Relaxed structures from a DFT study of the aqueous cleavage of the Sn-O bond of Sn(OH)3-OSn(OH)3 (a cluster model of SnO2) by water; 1 further explicit water, hydrolysis

They can include metastable forms and fragments. Learned potentials proposed many of the starting structures.

The reactants' complex (10 H, 9 O and 2 Sn atoms, singlet), relaxed in B3LYP-D4 in a continuum of water:
21
pbc="F F F"
O -0.312 3.799 0.756
Sn -0.4 1.997 -0.144
O -1.994 2.479 -1.235
O -0.812 1.083 1.745
O -0.748 0.02 -0.834
Sn 0.264 -1.821 -0.367
O 1.848 -0.847 -1.131
O -0.295 -1.373 1.529
O 1.217 -3.5 0.261
O 1.511 1.86 -0.649
O -1.076 -2.64 -1.602
H 0.527 3.916 1.23
H -2.23 3.411 -1.093
H -0.579 0.071 1.786
H -0.441 1.534 2.524
H 0.175 -1.887 2.205
H 1.596 -3.987 -0.488
H 1.738 0.924 -0.873
H -1.672 -0.122 -1.1
H -0.994 -3.608 -1.591
H 2.676 -1.312 -0.929

The products' complex (10 H, 9 O and 2 Sn atoms, singlet), relaxed in B3LYP-D4 in a continuum of water:
21
pbc="F F F"
O 2.199 1.619 -2.201
Sn 1.637 0.837 -0.415
O 1.418 -1.076 -0.989
O 1.203 -0.016 1.578
O -0.05 1.9 -0.145
Sn -2.151 -1.219 0.199
O -1.059 -2.193 -1.115
O -3.848 -2.218 0.321
O -2.483 0.686 -0.196
O 3.295 1.42 0.528
O -1.039 -1.324 1.874
H 1.517 1.474 -2.877
H 1.794 -1.188 -1.878
H 0.33 -0.512 1.711
H 1.269 0.629 2.302
H -4.53 -1.715 0.799
H -1.607 1.162 -0.176
H 3.854 1.94 -0.072
H -0.098 2.607 -0.81
H -1.51 -1 2.661
H -0.139 -1.813 -1.099
